Relaxed structures from a DFT study of Ni(CH2CHCH2)Cp adsorbed on Si-terminated NiSi2(111)

They can include metastable forms and reference structures, such as a clean host or a free molecule. Learned potentials proposed many of the starting structures, and made any amorphous part.

A slab (C8H10Ni37Si72), relaxed in rev-vdW-DF2 with the first 54 atoms held:
127
Lattice="11.5344 0 0 -5.7672 9.9891 0 0 0 30" pbc="T T F"
Si 0 2.22 6
Si 3.845 2.22 6
Si 7.69 2.22 6
Si -1.922 5.55 6
Si 1.922 5.55 6
Si 5.767 5.55 6
Si -3.845 8.879 6
Si 0 8.879 6
Si 3.845 8.879 6
Ni 1.922 1.11 6.785
Ni 5.767 1.11 6.785
Ni 9.612 1.11 6.785
Ni 0 4.44 6.785
Ni 3.845 4.44 6.785
Ni 7.69 4.44 6.785
Ni -1.922 7.769 6.785
Ni 1.922 7.769 6.785
Ni 5.767 7.769 6.785
Si 0 0 7.57
Si 3.845 0 7.57
Si 7.69 0 7.57
Si -1.922 3.33 7.57
Si 1.922 3.33 7.57
Si 5.767 3.33 7.57
Si -3.845 6.659 7.57
Si 0 6.659 7.57
Si 3.845 6.659 7.57
Si 1.922 1.11 9.139
Si 5.767 1.11 9.139
Si 9.612 1.11 9.139
Si 0 4.44 9.139
Si 3.845 4.44 9.139
Si 7.69 4.44 9.139
Si -1.922 7.769 9.139
Si 1.922 7.769 9.139
Si 5.767 7.769 9.139
Ni 0 0 9.924
Ni 3.845 0 9.924
Ni 7.69 0 9.924
Ni -1.922 3.33 9.924
Ni 1.922 3.33 9.924
Ni 5.767 3.33 9.924
Ni -3.845 6.659 9.924
Ni 0 6.659 9.924
Ni 3.845 6.659 9.924
Si 0 2.22 10.709
Si 3.845 2.22 10.709
Si 7.69 2.22 10.709
Si -1.922 5.55 10.709
Si 1.922 5.55 10.709
Si 5.767 5.55 10.709
Si -3.845 8.879 10.709
Si 0 8.879 10.709
Si 3.845 8.879 10.709
Si -1.891 3.307 12.277
Si 1.952 3.31 12.281
Si 5.796 3.311 12.276
Si -3.814 6.641 12.271
Si 0.037 6.635 12.276
Si 3.875 6.639 12.282
Si -5.739 9.975 12.275
Si -1.893 9.973 12.264
Si 1.956 9.973 12.276
Ni 0.029 8.86 13.044
Ni 0.035 2.2 13.066
Ni 3.875 2.189 13.056
Ni 7.719 2.2 13.06
Ni -1.886 5.529 13.053
Ni 1.959 5.525 13.078
Ni 5.807 5.532 13.062
Ni -3.811 8.867 13.053
Ni 3.881 8.861 13.061
Si 5.8 1.087 13.849
Si 3.887 4.407 13.821
Si -1.892 7.749 13.832
Si 1.957 7.75 13.832
Si 5.804 7.751 13.834
Si 1.955 1.096 13.864
Si 9.649 1.093 13.86
Si 0.036 4.412 13.866
Si 7.731 4.416 13.851
Si 7.736 2.189 15.445
Si -1.873 5.513 15.429
Si 0.051 8.849 15.411
Si -3.814 8.866 15.425
Si 0.057 2.196 15.484
Si 3.886 2.184 15.458
Si 1.986 5.484 15.5
Si 5.825 5.518 15.46
Si 3.889 8.853 15.464
Ni 3.927 4.38 16.085
Ni -1.893 7.746 16.13
Ni 1.964 7.734 16.116
Ni 5.814 7.746 16.121
Ni 1.968 1.094 16.166
Ni 5.823 1.063 16.154
Ni 9.65 1.084 16.164
Ni 0.049 4.407 16.169
Ni 7.756 4.408 16.159
Si 0.022 6.651 16.819
Si -1.881 9.952 16.833
Si -1.866 3.301 16.894
Si 5.819 3.295 16.892
Si -3.812 6.639 16.869
Si 3.884 6.588 16.91
Si -5.726 9.95 16.889
Si 1.967 9.934 16.888
Si 2.026 3.354 17.097
H 1.281 5.855 18.598
C 4.09 6.413 18.802
H 5.118 6.021 18.915
H 1.668 0.975 19.05
H 4.343 1.453 19.134
H 4.126 7.453 19.192
Ni 2.543 3.662 19.321
C 1.761 5.48 19.505
C 2.169 1.653 19.736
C 3.143 5.631 19.676
C 3.592 1.895 19.785
H 1.093 5.407 20.367
H 3.516 5.562 20.705
C 1.553 2.37 20.804
C 3.829 2.803 20.837
H 0.489 2.393 21.026
H 4.795 3.213 21.122
C 2.569 3.094 21.467
H 2.421 3.797 22.284

A slab (C8H10Ni37Si72), relaxed in rev-vdW-DF2 with the first 54 atoms held:
127
Lattice="11.5344 0 0 -5.7672 9.9891 0 0 0 30" pbc="T T F"
Si 0 2.22 6
Si 3.845 2.22 6
Si 7.69 2.22 6
Si -1.922 5.55 6
Si 1.922 5.55 6
Si 5.767 5.55 6
Si -3.845 8.879 6
Si 0 8.879 6
Si 3.845 8.879 6
Ni 1.922 1.11 6.785
Ni 5.767 1.11 6.785
Ni 9.612 1.11 6.785
Ni 0 4.44 6.785
Ni 3.845 4.44 6.785
Ni 7.69 4.44 6.785
Ni -1.922 7.769 6.785
Ni 1.922 7.769 6.785
Ni 5.767 7.769 6.785
Si 0 0 7.57
Si 3.845 0 7.57
Si 7.69 0 7.57
Si -1.922 3.33 7.57
Si 1.922 3.33 7.57
Si 5.767 3.33 7.57
Si -3.845 6.659 7.57
Si 0 6.659 7.57
Si 3.845 6.659 7.57
Si 1.922 1.11 9.139
Si 5.767 1.11 9.139
Si 9.612 1.11 9.139
Si 0 4.44 9.139
Si 3.845 4.44 9.139
Si 7.69 4.44 9.139
Si -1.922 7.769 9.139
Si 1.922 7.769 9.139
Si 5.767 7.769 9.139
Ni 0 0 9.924
Ni 3.845 0 9.924
Ni 7.69 0 9.924
Ni -1.922 3.33 9.924
Ni 1.922 3.33 9.924
Ni 5.767 3.33 9.924
Ni -3.845 6.659 9.924
Ni 0 6.659 9.924
Ni 3.845 6.659 9.924
Si 0 2.22 10.709
Si 3.845 2.22 10.709
Si 7.69 2.22 10.709
Si -1.922 5.55 10.709
Si 1.922 5.55 10.709
Si 5.767 5.55 10.709
Si -3.845 8.879 10.709
Si 0 8.879 10.709
Si 3.845 8.879 10.709
Si -1.891 3.31 12.277
Si 1.964 3.307 12.271
Si 5.796 3.31 12.266
Si -3.814 6.643 12.278
Si 0.036 6.645 12.281
Si 3.878 6.643 12.273
Si -5.736 9.969 12.278
Si -1.888 9.968 12.279
Si 1.953 9.971 12.279
Ni 0.046 2.2 13.05
Ni 7.71 2.205 13.05
Ni 3.889 2.194 13.073
Ni -1.89 5.53 13.05
Ni 1.968 5.524 13.055
Ni 5.797 5.524 13.055
Ni -3.814 8.863 13.062
Ni 0.039 8.866 13.069
Ni 3.878 8.855 13.064
Si 9.643 1.093 13.802
Si 0.042 4.42 13.835
Si 7.722 4.417 13.847
Si 5.802 7.747 13.838
Si -1.884 7.754 13.849
Si 1.962 1.087 13.852
Si 5.814 1.083 13.889
Si 3.886 4.412 13.863
Si 1.958 7.746 13.852
Si 0.068 2.19 15.446
Si -1.87 5.526 15.423
Si 1.998 5.516 15.437
Si 5.811 5.52 15.436
Si 3.912 2.168 15.457
Si 7.729 2.188 15.454
Si -3.8 8.849 15.468
Si 0.077 8.86 15.486
Si 3.882 8.868 15.482
Ni 1.974 1.071 16.148
Ni 9.66 1.123 16.055
Ni 0.069 4.415 16.134
Ni -1.869 7.737 16.144
Ni 1.982 7.729 16.143
Ni 5.81 7.736 16.12
Ni 5.843 1.066 16.207
Ni 3.909 4.389 16.175
Ni 7.735 4.427 16.152
Si -1.864 3.313 16.82
Si 0.054 6.616 16.846
Si 1.972 3.283 16.882
Si 5.838 3.288 16.892
Si -3.805 6.643 16.877
Si 3.91 6.632 16.898
Si -1.882 9.962 16.898
Si 5.746 9.975 16.936
Si 2.092 9.964 17.093
H -0.046 8.722 18.599
H 9.534 2.026 18.903
C 5.711 9.924 18.859
H 0.684 0.71 19.141
H 6.172 8.954 19.109
Ni 2.47 9.75 19.334
H 1.83 6.949 19.447
C 0.631 8.86 19.439
C 10.251 0.153 19.718
C 9.441 1.302 19.716
C 1.589 7.898 19.918
H 5.723 0.849 20.269
C 0.591 9.961 20.358
H 9.061 1.714 20.654
H 4.573 9.614 20.674
C 2.154 8.428 21.098
C 1.541 9.694 21.369
H 2.946 7.969 21.686
H 7.57 0.369 22.19
